Relaxed structures: Pmmn CuTe(001) on I-43d Cu15Si4(100)

15 cells of CuTe(001) on 2 of Cu15Si4(100), with [100] along [001]; the film is strained by +0.1% and −3.7% in the plane and +1.8% along its normal. The learned potential PET-MAD placed the film on the substrate, for up to three pairs of terminations. DFT then relaxed up to 6 Å on each side of the interface, with the rest of the substrate held and the rest of the film rigid, and the same atoms of each slab alone.

The interface (Cu210Si40Te60), relaxed in r2SCAN+rVV10:
310
Lattice="9.5915 0 0 0 19.1829 0 0 0 38.4" pbc="T T F"
Cu 4.555 3.641 7.132
Cu 0.238 5.947 7.128
Cu 4.555 13.233 7.132
Cu 0.238 15.538 7.128
Si 2.956 1.911 7.342
Cu 1.481 3.809 7.299
Cu 3.313 5.778 7.302
Si 1.839 7.678 7.344
Si 2.956 11.502 7.342
Cu 1.481 13.401 7.299
Cu 3.313 15.37 7.302
Si 1.839 17.27 7.344
Cu 1.18 0.392 7.69
Cu 3.618 9.197 7.689
Cu 1.18 9.984 7.69
Cu 3.618 18.788 7.689
Cu 8.676 2.021 8.033
Cu 5.705 7.568 8.031
Cu 7.196 9.584 8.039
Cu 8.676 11.613 8.033
Cu 5.705 17.159 8.031
Cu 7.196 19.175 8.039
Cu 5.235 1.523 8.111
Cu 9.157 8.063 8.117
Cu 5.235 11.114 8.111
Cu 9.157 17.654 8.117
Cu 6.793 3.502 8.331
Cu 7.592 6.091 8.338
Cu 6.793 13.093 8.331
Cu 7.592 15.682 8.338
Si 9.169 4.313 8.719
Si 5.216 5.278 8.72
Si 9.169 13.905 8.719
Si 5.216 14.87 8.72
Cu 3.137 3.725 9.053
Cu 1.651 5.866 9.052
Cu 3.137 13.317 9.053
Cu 1.651 15.457 9.052
Cu 1.181 2.31 9.269
Cu 3.613 7.274 9.27
Cu 1.181 11.902 9.269
Cu 3.613 16.866 9.27
Si 9.158 0.394 9.642
Si 5.229 9.197 9.642
Si 9.158 9.985 9.642
Si 5.229 18.788 9.642
Cu 3.273 1.1 9.663
Cu 1.526 8.492 9.664
Cu 3.273 10.691 9.663
Cu 1.526 18.083 9.664
Cu 6.831 1.378 10.017
Cu 7.559 8.21 10.021
Cu 6.831 10.97 10.017
Cu 7.559 17.802 10.021
Cu 5.182 3.272 10.309
Cu 9.201 6.31 10.315
Cu 5.182 12.864 10.309
Cu 9.201 15.902 10.315
Cu 7.19 4.792 10.398
Cu 7.19 14.383 10.398
Cu 8.745 2.787 10.573
Cu 5.643 6.805 10.572
Cu 8.745 12.378 10.573
Cu 5.643 16.396 10.572
Cu 1.034 4.371 10.801
Cu 3.764 5.217 10.804
Cu 1.034 13.963 10.801
Cu 3.764 14.808 10.804
Cu 1.294 0.806 11.278
Si 2.809 2.819 11.254
Si 1.986 6.772 11.253
Cu 3.503 8.783 11.277
Cu 1.294 10.398 11.278
Si 2.809 12.411 11.254
Si 1.986 16.363 11.253
Cu 3.503 18.374 11.277
Cu 4.836 1.218 11.619
Cu 9.552 8.371 11.618
Cu 4.836 10.81 11.619
Cu 9.552 17.963 11.618
Cu 8.253 0.83 11.966
Cu 6.135 8.762 11.966
Cu 8.253 10.422 11.966
Cu 6.135 18.353 11.966
Si 6.767 2.826 12.052
Si 7.619 6.767 12.053
Si 6.767 12.418 12.052
Si 7.619 16.358 12.053
Cu 8.514 4.423 12.449
Cu 5.873 5.169 12.449
Cu 8.514 14.014 12.449
Cu 5.873 14.76 12.449
Cu 0.839 2.771 12.688
Cu 3.957 6.821 12.688
Cu 0.839 12.362 12.688
Cu 3.957 16.412 12.688
Cu 2.398 4.796 12.81
Cu 2.398 14.387 12.81
Cu 4.423 3.237 12.931
Cu 0.373 6.355 12.931
Cu 4.423 12.828 12.931
Cu 0.373 15.946 12.931
Cu 2.767 1.315 13.189
Cu 2.028 8.287 13.155
Cu 2.771 10.904 13.155
Cu 2.032 17.873 13.181
Si 0.411 0.414 13.591
Cu 6.368 1.061 13.646
Si 4.397 9.18 13.582
Si 0.407 10.019 13.591
Cu 8.044 18.119 13.646
Si 4.395 18.769 13.594
Cu 8.024 8.554 13.671
Cu 6.376 10.631 13.666
Cu 8.409 2.375 14.013
Cu 5.992 7.26 13.979
Cu 8.401 11.93 13.988
Cu 5.998 16.82 13.981
Cu 6.372 3.702 14.347
Si 0.43 4.382 14.444
Si 4.36 5.227 14.43
Cu 8.028 5.915 14.369
Cu 6.367 13.28 14.373
Si 0.452 13.962 14.431
Si 4.371 14.799 14.434
Cu 8.013 15.472 14.356
Cu 2.048 6.115 14.849
Cu 2.752 3.509 14.868
Cu 2.768 13.07 14.855
Cu 2.077 15.687 14.859
Cu 0.386 7.988 15.013
Cu 4.427 11.199 15.011
Cu 4.433 1.602 15.06
Cu 0.399 17.602 15.062
Cu 2.401 9.603 15.155
Cu 2.449 19.17 15.209
Cu 0.877 2.009 15.296
Cu 3.959 7.591 15.311
Cu 0.842 11.627 15.34
Cu 3.982 17.155 15.324
Cu 8.525 0.369 15.594
Cu 5.869 18.819 15.599
Cu 5.816 9.262 15.654
Cu 8.598 9.926 15.659
Cu 6.114 5.731 15.926
Cu 8.277 13.462 15.942
Si 6.77 1.979 16.007
Cu 8.233 3.954 15.976
Si 7.628 7.648 16.035
Si 6.787 11.539 16.029
Cu 6.108 15.287 15.966
Si 7.628 17.216 15.99
Cu 4.856 3.668 16.348
Cu 9.588 15.497 16.316
Cu 0.004 5.969 16.361
Cu 4.831 13.216 16.372
Si 2.842 2.019 16.833
Cu 3.494 5.789 16.849
Si 1.961 7.64 16.809
Si 2.874 11.555 16.825
Si 2.006 17.168 16.822
Cu 1.3 3.857 16.877
Cu 1.39 13.429 16.885
Cu 3.528 15.325 16.896
Cu 1.193 0.331 17.221
Cu 3.682 9.272 17.212
Cu 1.143 9.922 17.213
Cu 3.671 18.854 17.282
Cu 8.892 2.105 17.413
Cu 5.539 7.596 17.471
Cu 8.871 11.575 17.482
Cu 5.542 17.122 17.483
Cu 7.186 0.022 17.608
Cu 7.204 9.582 17.62
Cu 9.338 17.499 17.621
Cu 5.083 1.67 17.692
Cu 9.281 8.045 17.709
Cu 5.153 11.128 17.704
Cu 7.58 6.021 17.886
Cu 6.841 13.135 17.935
Cu 7.579 15.604 17.915
Cu 6.855 3.555 18.012
Si 5.299 5.287 18.201
Si 9.139 13.874 18.195
Cu 3.386 3.831 18.344
Si 9.144 4.336 18.337
Cu 1.469 5.869 18.37
Cu 3.415 13.337 18.401
Si 5.31 14.871 18.35
Cu 1.42 15.398 18.372
Te 9.157 0.279 19.2
Te 5.339 18.913 19.353
Te 5.718 7.663 20.289
Te 9.079 11.567 20.295
Te 2.61 7.577 20.411
Te 8.984 7.592 20.404
Te 2.559 11.687 20.411
Te 5.814 11.679 20.371
Te 8.646 15.83 20.6
Te 6.089 3.236 20.806
Te 2.783 3.647 20.841
Te 2.447 15.698 20.76
Te 9.21 3.53 20.966
Te 5.491 15.729 20.979
Te 2.471 0.162 21.08
Cu 8.364 1.047 21.509
Cu 5.789 5.654 21.946
Cu 9.296 17.888 21.906
Cu 6.569 18.263 21.857
Cu 9.03 13.578 21.973
Cu 2.636 9.63 22.084
Cu 8.973 9.555 22.077
Cu 5.811 9.731 22.059
Cu 2.254 13.537 22.21
Cu 8.943 5.724 22.306
Cu 2.904 5.786 22.287
Cu 5.774 13.554 22.305
Cu 4.082 11.645 22.549
Cu 7.55 11.626 22.546
Cu 1.114 7.667 22.552
Cu 7.214 7.663 22.563
Cu 6.254 1.489 22.746
Cu 4.456 7.706 22.67
Cu 0.791 11.572 22.689
Cu 2.264 17.412 22.701
Cu 2.742 2.013 22.814
Cu 0.632 15.52 22.883
Cu 4.545 3.795 22.982
Cu 1.206 4.002 23.035
Cu 7.553 15.367 22.953
Cu 4.191 19.128 23.044
Cu 0.895 0.385 23.143
Cu 7.197 3.918 23.094
Cu 3.719 15.385 23.088
Cu 8.061 19.168 23.648
Te 7.399 9.652 24.227
Te 1.01 9.597 24.271
Te 4.201 9.694 24.262
Te 6.636 17.252 24.421
Te 4.371 5.873 24.477
Te 1.086 6.016 24.492
Te 7.525 6.01 24.506
Te 4.119 13.338 24.457
Te 7.323 13.333 24.456
Te 0.871 13.46 24.452
Te 0.331 17.442 24.566
Te 4.53 1.89 24.704
Te 3.789 17.278 24.779
Te 1.107 2.226 24.856
Te 7.75 2.16 24.883
Te 2.61 0.116 27.935
Te 5.807 0.116 27.935
Te 9.004 0.116 27.935
Te 2.61 3.953 27.935
Te 5.807 3.953 27.935
Te 9.004 3.953 27.935
Te 2.61 7.789 27.935
Te 5.807 7.789 27.935
Te 9.004 7.789 27.935
Te 2.61 11.626 27.935
Te 5.807 11.626 27.935
Te 9.004 11.626 27.935
Te 2.61 15.463 27.935
Te 5.807 15.463 27.935
Te 9.004 15.463 27.935
Cu 2.619 2.033 29.647
Cu 5.816 2.033 29.647
Cu 9.013 2.033 29.647
Cu 2.619 5.87 29.647
Cu 5.816 5.87 29.647
Cu 9.013 5.87 29.647
Cu 2.619 9.707 29.647
Cu 5.816 9.707 29.647
Cu 9.013 9.707 29.647
Cu 2.619 13.543 29.647
Cu 5.816 13.543 29.647
Cu 9.013 13.543 29.647
Cu 2.619 17.38 29.647
Cu 5.816 17.38 29.647
Cu 9.013 17.38 29.647
Cu 1.017 0.112 30.126
Cu 4.214 0.112 30.126
Cu 7.411 0.112 30.126
Cu 1.017 3.948 30.126
Cu 4.214 3.948 30.126
Cu 7.411 3.948 30.126
Cu 1.017 7.785 30.126
Cu 4.214 7.785 30.126
Cu 7.411 7.785 30.126
Cu 1.017 11.621 30.126
Cu 4.214 11.621 30.126
Cu 7.411 11.621 30.126
Cu 1.017 15.458 30.126
Cu 4.214 15.458 30.126
Cu 7.411 15.458 30.126
Te 1.011 2.03 31.847
Te 4.208 2.03 31.847
Te 7.406 2.03 31.847
Te 1.011 5.867 31.847
Te 4.208 5.867 31.847
Te 7.406 5.867 31.847
Te 1.011 9.704 31.847
Te 4.208 9.704 31.847
Te 7.406 9.704 31.847
Te 1.011 13.54 31.847
Te 4.208 13.54 31.847
Te 7.406 13.54 31.847
Te 1.011 17.377 31.847
Te 4.208 17.377 31.847
Te 7.406 17.377 31.847
